Relaxed structures: amorphous Nb0.7Mg0.3O2.05 on GaN

The learned potential PET-MAD made the insulator by melting and quenching. DFT then relaxed each cell, the stacks only partly.

A periodic stack with two interfaces, and hydrogen caps where the channel is cut (Ga120H18Mg11N120Nb26O85), relaxed in r2SCAN:
380
Lattice="9.5674 5.5237 0 -9.5674 5.5237 0 0 0 47.922" pbc="T T T"
Ga -3.22 5.536 0.032
Ga -0.066 5.491 -0.001
Ga 3.179 5.476 0.005
Ga -1.551 8.267 0.029
Ga -1.651 2.763 0.051
Ga -4.776 8.268 0.093
N -0.029 1.829 0.591
N -4.805 4.611 0.641
N 1.544 4.566 0.595
N -6.401 7.338 0.638
N 0.02 7.326 0.641
N 3.18 7.315 0.628
N 6.329 7.342 0.606
N 1.556 10.098 0.632
N -1.64 4.6 0.687
N 4.778 4.589 0.665
N 7.946 4.588 0.651
N -3.16 7.375 0.659
Ga -0.001 1.839 2.575
Ga -4.789 4.605 2.583
Ga -1.6 4.607 2.612
Ga 1.586 4.598 2.572
Ga 4.786 4.607 2.602
Ga 7.969 4.603 2.591
Ga -6.385 7.356 2.588
Ga -3.181 7.367 2.606
Ga 0.008 7.361 2.589
Ga 3.188 7.36 2.576
Ga 6.364 7.361 2.575
Ga 1.589 10.122 2.577
N 0 0 3.237
N -4.784 2.762 3.237
N -1.595 2.762 3.237
N 1.595 2.762 3.237
N 4.784 2.762 3.237
N -6.378 5.524 3.237
N -3.189 5.524 3.237
N 0 5.524 3.237
N 3.189 5.524 3.237
N 6.378 5.524 3.237
N -1.595 8.286 3.237
N 1.595 8.286 3.237
Ga 0 0 5.194
Ga -4.784 2.762 5.194
Ga -1.595 2.762 5.194
Ga 1.595 2.762 5.194
Ga 4.784 2.762 5.194
Ga -6.378 5.524 5.194
Ga -3.189 5.524 5.194
Ga 0 5.524 5.194
Ga 3.189 5.524 5.194
Ga 6.378 5.524 5.194
Ga -1.595 8.286 5.194
Ga 1.595 8.286 5.194
N -3.189 1.841 5.835
N 0 1.841 5.835
N 3.189 1.841 5.835
N -7.973 4.603 5.835
N -4.784 4.603 5.835
N -1.595 4.603 5.835
N 1.595 4.603 5.835
N 4.784 4.603 5.835
N 7.973 4.603 5.835
N -3.189 7.365 5.835
N 0 7.365 5.835
N 3.189 7.365 5.835
Ga -3.189 1.841 7.792
Ga 0 1.841 7.792
Ga 3.189 1.841 7.792
Ga -7.973 4.603 7.792
Ga -4.784 4.603 7.792
Ga -1.595 4.603 7.792
Ga 1.595 4.603 7.792
Ga 4.784 4.603 7.792
Ga 7.973 4.603 7.792
Ga -3.189 7.365 7.792
Ga 0 7.365 7.792
Ga 3.189 7.365 7.792
N 0 0 8.432
N -4.784 2.762 8.432
N -1.595 2.762 8.432
N 1.595 2.762 8.432
N 4.784 2.762 8.432
N -6.378 5.524 8.432
N -3.189 5.524 8.432
N 0 5.524 8.432
N 3.189 5.524 8.432
N 6.378 5.524 8.432
N -1.595 8.286 8.432
N 1.595 8.286 8.432
Ga 0 0 10.389
Ga -4.784 2.762 10.389
Ga -1.595 2.762 10.389
Ga 1.595 2.762 10.389
Ga 4.784 2.762 10.389
Ga -6.378 5.524 10.389
Ga -3.189 5.524 10.389
Ga 0 5.524 10.389
Ga 3.189 5.524 10.389
Ga 6.378 5.524 10.389
Ga -1.595 8.286 10.389
Ga 1.595 8.286 10.389
N -3.189 1.841 11.029
N 0 1.841 11.029
N 3.189 1.841 11.029
N -7.973 4.603 11.029
N -4.784 4.603 11.029
N -1.595 4.603 11.029
N 1.595 4.603 11.029
N 4.784 4.603 11.029
N 7.973 4.603 11.029
N -3.189 7.365 11.029
N 0 7.365 11.029
N 3.189 7.365 11.029
H -3.189 1.841 12.049
H 0 1.841 12.049
H 3.189 1.841 12.049
H -7.973 4.603 12.049
H -1.595 4.603 12.049
H 4.784 4.603 12.049
H -3.189 7.365 12.049
H 0 7.365 12.049
H 3.189 7.365 12.049
H -3.189 1.841 16.009
H 0 1.841 16.009
H 3.189 1.841 16.009
H -7.973 4.603 16.009
H -1.595 4.603 16.009
H 4.784 4.603 16.009
H -3.189 7.365 16.009
H 0 7.365 16.009
H 3.189 7.365 16.009
N -3.189 1.841 17.029
N 0 1.841 17.029
N 3.189 1.841 17.029
N -7.973 4.603 17.029
N -4.784 4.603 17.029
N -1.595 4.603 17.029
N 1.595 4.603 17.029
N 4.784 4.603 17.029
N 7.973 4.603 17.029
N -3.189 7.365 17.029
N 0 7.365 17.029
N 3.189 7.365 17.029
Ga 0 0 17.669
Ga -4.784 2.762 17.669
Ga -1.595 2.762 17.669
Ga 1.595 2.762 17.669
Ga 4.784 2.762 17.669
Ga -6.378 5.524 17.669
Ga -3.189 5.524 17.669
Ga 0 5.524 17.669
Ga 3.189 5.524 17.669
Ga 6.378 5.524 17.669
Ga -1.595 8.286 17.669
Ga 1.595 8.286 17.669
N 0 0 19.626
N -4.784 2.762 19.626
N -1.595 2.762 19.626
N 1.595 2.762 19.626
N 4.784 2.762 19.626
N -6.378 5.524 19.626
N -3.189 5.524 19.626
N 0 5.524 19.626
N 3.189 5.524 19.626
N 6.378 5.524 19.626
N -1.595 8.286 19.626
N 1.595 8.286 19.626
Ga -3.189 1.841 20.266
Ga 0 1.841 20.266
Ga 3.189 1.841 20.266
Ga -7.973 4.603 20.266
Ga -4.784 4.603 20.266
Ga -1.595 4.603 20.266
Ga 1.595 4.603 20.266
Ga 4.784 4.603 20.266
Ga 7.973 4.603 20.266
Ga -3.189 7.365 20.266
Ga 0 7.365 20.266
Ga 3.189 7.365 20.266
N -3.189 1.841 22.223
N 0 1.841 22.223
N 3.189 1.841 22.223
N -7.973 4.603 22.223
N -4.784 4.603 22.223
N -1.595 4.603 22.223
N 1.595 4.603 22.223
N 4.784 4.603 22.223
N 7.973 4.603 22.223
N -3.189 7.365 22.223
N 0 7.365 22.223
N 3.189 7.365 22.223
Ga 0 0 22.863
Ga -4.784 2.762 22.863
Ga -1.595 2.762 22.863
Ga 1.595 2.762 22.863
Ga 4.784 2.762 22.863
Ga -6.378 5.524 22.863
Ga -3.189 5.524 22.863
Ga 0 5.524 22.863
Ga 3.189 5.524 22.863
Ga 6.378 5.524 22.863
Ga -1.595 8.286 22.863
Ga 1.595 8.286 22.863
N 0 0 24.82
N -4.784 2.762 24.82
N -1.595 2.762 24.82
N 1.595 2.762 24.82
N 4.784 2.762 24.82
N -6.378 5.524 24.82
N -3.189 5.524 24.82
N 0 5.524 24.82
N 3.189 5.524 24.82
N 6.378 5.524 24.82
N -1.595 8.286 24.82
N 1.595 8.286 24.82
Ga -3.189 1.842 25.461
Ga 0.005 1.849 25.458
Ga 3.195 1.85 25.473
Ga -7.971 4.602 25.455
Ga -4.776 4.604 25.455
Ga -1.588 4.605 25.456
Ga 1.599 4.612 25.459
Ga 4.78 4.606 25.479
Ga -3.185 7.365 25.495
Ga -0.001 7.377 25.505
Ga 3.189 7.366 25.487
Ga -1.597 10.124 25.453
N -3.171 1.857 27.407
N 0.034 1.875 27.413
N 3.219 1.877 27.438
N -7.955 4.63 27.394
N -4.752 4.623 27.392
N -1.552 4.615 27.398
N 1.618 4.647 27.389
N 4.788 4.622 27.437
N 7.981 4.613 27.378
N -3.172 7.357 27.47
N 0.008 7.409 27.494
N 3.209 7.386 27.455
Ga 0.012 0.019 27.968
Ga -4.75 2.796 28.043
Ga -1.57 2.783 28.021
Ga 1.624 2.804 28.047
Ga 0.019 5.545 28.039
Ga 6.404 5.531 28.028
Ga -6.353 5.551 27.998
Ga 4.807 2.782 28.105
Ga -3.152 5.505 28.063
Ga 3.198 5.54 28.095
Ga -1.611 8.326 28.145
Ga 1.631 8.329 28.12
O 1.718 3.134 29.848
O -6.255 5.413 29.817
O 9.403 5.578 29.816
O -1.662 2.631 29.874
O -4.732 2.841 29.913
O 5.04 2.976 29.936
O -2.939 5.086 29.858
O 0.18 5.447 29.903
O 6.42 5.541 29.886
O 1.716 8.619 29.946
O 3.124 5.563 29.992
O -1.704 8.614 29.967
Mg -0.014 9.303 30.824
Nb 1.552 4.7 30.85
Mg 4.704 6.53 30.945
Nb -1.392 0.979 30.98
Nb -6.27 3.993 31
Nb 6.232 3.77 31.102
Nb -3.072 3.797 31.17
O -3.062 1.831 31.799
O -4.591 4.468 31.957
O 7.918 4.832 31.992
O 5.226 4.973 32.143
O 3.474 7.726 32.059
O -0.267 1.561 32.285
O 2.019 9.781 32.3
O 1.049 3.654 32.406
O 1.518 6.089 32.418
O -1.751 4.15 32.583
O -0.042 8.36 32.587
O -2.895 8.147 32.655
Nb 1.806 7.799 32.994
Nb -0.418 3.163 33.493
Mg 6.245 6.263 33.483
Nb -1.551 8.832 33.761
O -4.177 2.413 34.237
O -1.59 1.812 34.512
O 7.086 4.788 34.617
O 1.781 7.864 34.847
O 0.383 3.94 34.989
O -1.113 7.617 35.045
O -0.044 9.93 35.255
Nb -3.444 2.813 35.814
Mg 1.9 4.958 35.773
Nb 8.43 5.774 35.906
O 3.836 5.177 36.012
O 0.18 1.577 36.367
O -1.854 3.781 36.421
Nb 0.451 8.114 36.403
O 6.281 6.567 36.53
O -4.767 3.612 36.74
O 1.128 6.474 36.885
Nb -0.222 3.206 37.243
Nb 4.956 5.354 37.414
O 1.488 3.905 37.451
O 5.815 3.769 37.63
O 1.4 9.183 37.61
O 8.251 5.357 37.673
O -1.099 8.055 37.653
Mg -6.227 4.009 37.819
Mg 1.577 5.565 38.586
O -0.832 2.186 38.727
O -0.565 4.861 38.687
O 3.577 5.605 38.727
O -4.061 7.129 38.942
Nb -2.467 8.303 38.878
O -6.571 5.437 39.156
O 5.933 6.45 39.216
O 3.325 8.239 39.345
Mg 1.453 9.71 39.624
Nb 8.101 6.172 39.701
O 7.299 4.249 39.932
Nb -5.43 6.603 40.074
O -1.744 7.035 40.181
Nb 4.36 6.993 40.168
O -9.444 5.46 40.32
Nb -0.765 5.435 40.382
O 0.97 6.295 40.422
O 3.325 2.552 40.719
O -1.691 1.619 41.27
O 0.496 3.842 41.295
O -4.426 2.695 41.435
O -2.007 4.398 41.371
O -4.549 5.629 41.392
O 3.276 6.027 41.406
O 1.336 8.947 41.44
Mg 2.504 4.061 41.619
Nb 1.692 7.297 42.181
Mg 0.438 10.563 42.412
Nb -0.637 2.864 42.487
Nb -3.783 4.148 42.455
O 0.441 1.529 43.134
O 0.262 6.9 43.211
O -2.458 3.123 43.534
O 2.689 4.128 43.528
O 8.344 4.859 43.478
O 2.854 7.721 43.566
O -2.791 5.698 43.685
O -5.043 4.318 43.763
O -0.242 4.135 43.907
O -7.875 4.648 43.921
O -5.591 7.336 43.985
O -2.998 8.518 44.253
Nb -3.913 7.029 44.668
Nb 3.006 9.179 44.938
Nb -1.738 4.506 45
Mg -8.267 6.245 44.992
Nb 3.155 3.437 45.105
Nb -1.727 9.997 45.146
Mg 0.201 7.198 45.165
O 1.71 2.519 45.971
O 6.459 5.351 46.043
O 9.308 5.497 46.048
O 1.653 8.15 46.042
O -5.205 3.012 46.119
O -6.708 5.341 46.075
O -0.411 5.554 46.071
O -3.177 5.735 46.105
O -1.179 8.377 46.102
O -1.876 3.118 46.178
O 3.199 4.963 46.151
O -4.801 8.14 46.18
Ga 1.579 2.72 47.888
Ga -6.409 5.489 47.878
Ga 6.348 5.499 47.896
Ga 1.606 8.256 47.894
Ga 4.745 8.292 47.87
Ga -0.039 11.013 47.898

A periodic stack with two interfaces, and hydrogen caps where the channel is cut (Ga120H18Mg11N120Nb26O85), relaxed in r2SCAN:
380
Lattice="9.5674 5.5237 0 -9.5674 5.5237 0 0 0 52.2315" pbc="T T T"
Ga 0.019 5.496 0.035
Ga 3.22 5.538 0.02
Ga 6.372 5.488 0.007
Ga -3.137 5.55 0.018
Ga 1.61 8.295 0.008
Ga -4.79 2.814 0.115
Ga -6.374 5.542 0.071
Ga -4.768 8.293 0.082
N -0.027 1.85 0.615
N -1.575 4.549 0.635
N 1.631 4.595 0.609
N 6.361 7.35 0.617
N 0.007 7.362 0.599
N -1.57 10.117 0.616
N 1.59 10.123 0.648
N 3.192 1.864 0.667
N 4.781 4.616 0.678
N -4.754 4.658 0.664
N -3.166 7.367 0.679
N 3.196 7.376 0.682
Ga -3.182 1.838 2.585
Ga -0.009 1.845 2.568
Ga 3.187 1.849 2.606
Ga -4.778 4.618 2.613
Ga -1.593 4.588 2.583
Ga 1.602 4.599 2.582
Ga 4.783 4.609 2.611
Ga -3.183 7.364 2.607
Ga -0.002 7.369 2.575
Ga 3.186 7.364 2.615
Ga -1.587 10.123 2.575
Ga 1.588 10.126 2.594
N 0 0 3.237
N -4.784 2.762 3.237
N -1.595 2.762 3.237
N 1.595 2.762 3.237
N 4.784 2.762 3.237
N -6.378 5.524 3.237
N -3.189 5.524 3.237
N 0 5.524 3.237
N 3.189 5.524 3.237
N 6.378 5.524 3.237
N -1.595 8.286 3.237
N 1.595 8.286 3.237
Ga 0 0 5.194
Ga -4.784 2.762 5.194
Ga -1.595 2.762 5.194
Ga 1.595 2.762 5.194
Ga 4.784 2.762 5.194
Ga -6.378 5.524 5.194
Ga -3.189 5.524 5.194
Ga 0 5.524 5.194
Ga 3.189 5.524 5.194
Ga 6.378 5.524 5.194
Ga -1.595 8.286 5.194
Ga 1.595 8.286 5.194
N -3.189 1.841 5.835
N 0 1.841 5.835
N 3.189 1.841 5.835
N -7.973 4.603 5.835
N -4.784 4.603 5.835
N -1.595 4.603 5.835
N 1.595 4.603 5.835
N 4.784 4.603 5.835
N 7.973 4.603 5.835
N -3.189 7.365 5.835
N 0 7.365 5.835
N 3.189 7.365 5.835
Ga -3.189 1.841 7.792
Ga 0 1.841 7.792
Ga 3.189 1.841 7.792
Ga -7.973 4.603 7.792
Ga -4.784 4.603 7.792
Ga -1.595 4.603 7.792
Ga 1.595 4.603 7.792
Ga 4.784 4.603 7.792
Ga 7.973 4.603 7.792
Ga -3.189 7.365 7.792
Ga 0 7.365 7.792
Ga 3.189 7.365 7.792
N 0 0 8.432
N -4.784 2.762 8.432
N -1.595 2.762 8.432
N 1.595 2.762 8.432
N 4.784 2.762 8.432
N -6.378 5.524 8.432
N -3.189 5.524 8.432
N 0 5.524 8.432
N 3.189 5.524 8.432
N 6.378 5.524 8.432
N -1.595 8.286 8.432
N 1.595 8.286 8.432
Ga 0 0 10.389
Ga -4.784 2.762 10.389
Ga -1.595 2.762 10.389
Ga 1.595 2.762 10.389
Ga 4.784 2.762 10.389
Ga -6.378 5.524 10.389
Ga -3.189 5.524 10.389
Ga 0 5.524 10.389
Ga 3.189 5.524 10.389
Ga 6.378 5.524 10.389
Ga -1.595 8.286 10.389
Ga 1.595 8.286 10.389
N -3.189 1.841 11.029
N 0 1.841 11.029
N 3.189 1.841 11.029
N -7.973 4.603 11.029
N -4.784 4.603 11.029
N -1.595 4.603 11.029
N 1.595 4.603 11.029
N 4.784 4.603 11.029
N 7.973 4.603 11.029
N -3.189 7.365 11.029
N 0 7.365 11.029
N 3.189 7.365 11.029
H -3.189 1.841 12.049
H 0 1.841 12.049
H 3.189 1.841 12.049
H -7.973 4.603 12.049
H -1.595 4.603 12.049
H 4.784 4.603 12.049
H -3.189 7.365 12.049
H 0 7.365 12.049
H 3.189 7.365 12.049
H -3.189 1.841 16.009
H 0 1.841 16.009
H 3.189 1.841 16.009
H -7.973 4.603 16.009
H -1.595 4.603 16.009
H 4.784 4.603 16.009
H -3.189 7.365 16.009
H 0 7.365 16.009
H 3.189 7.365 16.009
N -3.189 1.841 17.029
N 0 1.841 17.029
N 3.189 1.841 17.029
N -7.973 4.603 17.029
N -4.784 4.603 17.029
N -1.595 4.603 17.029
N 1.595 4.603 17.029
N 4.784 4.603 17.029
N 7.973 4.603 17.029
N -3.189 7.365 17.029
N 0 7.365 17.029
N 3.189 7.365 17.029
Ga 0 0 17.669
Ga -4.784 2.762 17.669
Ga -1.595 2.762 17.669
Ga 1.595 2.762 17.669
Ga 4.784 2.762 17.669
Ga -6.378 5.524 17.669
Ga -3.189 5.524 17.669
Ga 0 5.524 17.669
Ga 3.189 5.524 17.669
Ga 6.378 5.524 17.669
Ga -1.595 8.286 17.669
Ga 1.595 8.286 17.669
N 0 0 19.626
N -4.784 2.762 19.626
N -1.595 2.762 19.626
N 1.595 2.762 19.626
N 4.784 2.762 19.626
N -6.378 5.524 19.626
N -3.189 5.524 19.626
N 0 5.524 19.626
N 3.189 5.524 19.626
N 6.378 5.524 19.626
N -1.595 8.286 19.626
N 1.595 8.286 19.626
Ga -3.189 1.841 20.266
Ga 0 1.841 20.266
Ga 3.189 1.841 20.266
Ga -7.973 4.603 20.266
Ga -4.784 4.603 20.266
Ga -1.595 4.603 20.266
Ga 1.595 4.603 20.266
Ga 4.784 4.603 20.266
Ga 7.973 4.603 20.266
Ga -3.189 7.365 20.266
Ga 0 7.365 20.266
Ga 3.189 7.365 20.266
N -3.189 1.841 22.223
N 0 1.841 22.223
N 3.189 1.841 22.223
N -7.973 4.603 22.223
N -4.784 4.603 22.223
N -1.595 4.603 22.223
N 1.595 4.603 22.223
N 4.784 4.603 22.223
N 7.973 4.603 22.223
N -3.189 7.365 22.223
N 0 7.365 22.223
N 3.189 7.365 22.223
Ga 0 0 22.863
Ga -4.784 2.762 22.863
Ga -1.595 2.762 22.863
Ga 1.595 2.762 22.863
Ga 4.784 2.762 22.863
Ga -6.378 5.524 22.863
Ga -3.189 5.524 22.863
Ga 0 5.524 22.863
Ga 3.189 5.524 22.863
Ga 6.378 5.524 22.863
Ga -1.595 8.286 22.863
Ga 1.595 8.286 22.863
N 0 0 24.82
N -4.784 2.762 24.82
N -1.595 2.762 24.82
N 1.595 2.762 24.82
N 4.784 2.762 24.82
N -6.378 5.524 24.82
N -3.189 5.524 24.82
N 0 5.524 24.82
N 3.189 5.524 24.82
N 6.378 5.524 24.82
N -1.595 8.286 24.82
N 1.595 8.286 24.82
Ga -6.372 7.363 25.443
Ga -0.006 1.842 25.452
Ga -4.786 4.599 25.475
Ga -1.595 4.61 25.498
Ga 1.594 4.613 25.46
Ga 4.784 4.61 25.452
Ga -3.186 7.368 25.462
Ga 0.001 7.368 25.481
Ga 3.194 7.369 25.465
Ga 6.371 7.368 25.462
Ga -1.601 10.12 25.503
Ga 1.596 10.125 25.471
N -3.203 1.858 27.386
N -0.012 1.851 27.393
N -7.979 4.611 27.424
N -4.803 4.602 27.425
N 1.593 4.626 27.402
N 4.783 4.629 27.377
N -6.362 7.372 27.38
N -3.192 7.384 27.394
N 0.007 7.383 27.427
N 3.2 7.381 27.395
N -1.603 4.633 27.485
N -1.61 10.108 27.507
Ga 1.606 2.782 27.948
Ga -0.01 0.01 28.033
Ga -1.612 2.762 28.036
Ga 4.782 2.799 27.984
Ga -6.379 5.544 28.04
Ga 3.195 5.548 28.025
Ga -3.228 5.555 28.06
Ga 0.021 5.554 28.117
Ga 6.349 5.559 28.076
Ga -1.595 8.233 28.126
Ga 1.613 8.285 28.052
Ga 4.783 8.284 28.094
O -1.801 2.517 29.845
O 1.68 2.703 29.785
O 4.915 3.013 29.83
O -3.661 5.8 29.849
O 0.176 0.14 29.898
O 0.213 5.613 29.932
O 3.303 5.588 29.86
O -6.517 5.693 29.914
O 6.124 5.746 29.891
O -1.667 7.742 29.935
O 1.792 8.156 29.878
O -4.808 2.826 29.953
Nb 1.528 1.012 30.749
Mg -4.922 4.679 31.035
Nb -3.496 7.346 31.041
Nb -2.984 1.832 31.098
Mg 1.226 4.232 31.133
Nb 4.586 4.683 31.132
Nb 3.058 7.574 31.179
Nb -0.313 6.967 31.391
O 6.1 3.641 31.939
O 4.718 6.482 31.902
O 0.755 2.447 32.042
O 3.157 4.049 32.004
O -3.054 3.634 32.095
O 1.614 6.676 32.123
O -0.347 8.617 32.12
O 3.425 9.031 32.101
O 7.584 6.331 32.158
O -4.738 6.514 32.152
O -2.089 6.586 32.168
O -0.199 5.077 32.461
O -7.664 5.812 32.495
Mg -1.716 9.96 32.697
Nb -1.923 4.586 33.351
Nb 1.331 1.667 33.698
Mg 1.131 5.736 33.956
Mg -4.822 6.643 34.148
O -1.43 3.324 34.487
O 1.386 3.701 34.49
O -3.224 5.453 34.459
O 7.353 4.297 34.574
O 0.02 0.986 34.669
O 2.812 6.55 34.742
O -0.64 6.107 34.833
O -6.627 7.208 34.834
O -3.761 7.679 35.414
O 5.679 5.917 35.883
Nb -2.111 6.525 35.914
Mg -0.813 2.226 36.006
Nb 6.326 3.94 35.972
O 4.223 3.973 36.002
Nb 2.268 3.277 36.08
Nb 3.719 5.952 36.161
O 2.191 4.985 36.917
O -1.838 8.276 36.869
O 0.98 2.406 36.968
O -2.242 5.396 37.218
O -2.026 2.145 37.519
O 4.214 7.067 37.639
O 6.503 4.725 37.959
Nb 6.075 6.609 38.018
Mg -1.867 8.877 38.766
Mg -1.75 2.839 39.483
O 6.223 7.125 39.714
O -2.676 7.425 39.73
O -0.661 9.894 39.89
O -1.956 4.593 40.246
O -0.483 1.729 40.424
O -4.82 5.387 40.626
Nb -3.006 5.967 40.713
O -7.648 5.625 40.92
Nb 0.033 0.111 40.966
Nb -6.109 5.392 42.093
O -2.754 6.476 42.576
O -0.356 10.826 42.848
O -5.622 6.863 42.913
O -4.729 4.432 43.233
O -7.391 4.579 43.409
Nb -3.81 5.826 44.018
Nb 0.663 10.549 44.427
O -2.672 4.964 45.065
O 1.434 1.053 45.174
O -0.556 3.238 45.544
O 8.714 5.685 45.59
O -4.635 6.771 45.559
O 0.785 8.932 45.6
Nb -0.051 1.726 46.284
Mg -2.156 3.956 46.609
Nb -4.659 6.584 47.399
Nb 1.058 8.634 47.414
O -1.881 2.049 47.474
O -4.004 4.82 47.7
O 2.713 7.799 47.776
O 4.931 3.078 47.902
O -6.388 6.438 47.992
O 0.665 2.082 48.054
O 7.153 4.803 48.109
O 1.074 10.294 48.123
O -1.301 4.724 48.248
O -0.156 7.433 48.153
O -2.85 7.122 48.292
O 5.287 7.107 48.604
Nb 6.98 6.505 48.866
Nb -3.348 8.908 49.184
Nb -1.328 6.296 49.278
Mg -0.101 3.458 49.358
Mg -3.434 3.945 49.404
Nb -7.919 6.365 49.375
Nb 3.431 7.462 49.549
O -1.869 2.571 50.21
O -1.727 8.08 50.339
O 0.151 0.169 50.356
O 1.449 2.59 50.372
O 6.473 5.28 50.42
O -0.033 5.384 50.416
O -2.822 5.498 50.433
O 3.373 5.835 50.392
O 1.942 8.2 50.406
O 5.029 2.911 50.52
O -4.916 3.102 50.496
O -6.597 5.734 50.501
Ga -1.633 2.716 52.131
Ga 0.011 0.008 52.19
Ga 1.601 2.742 52.208
Ga -1.604 8.283 52.193
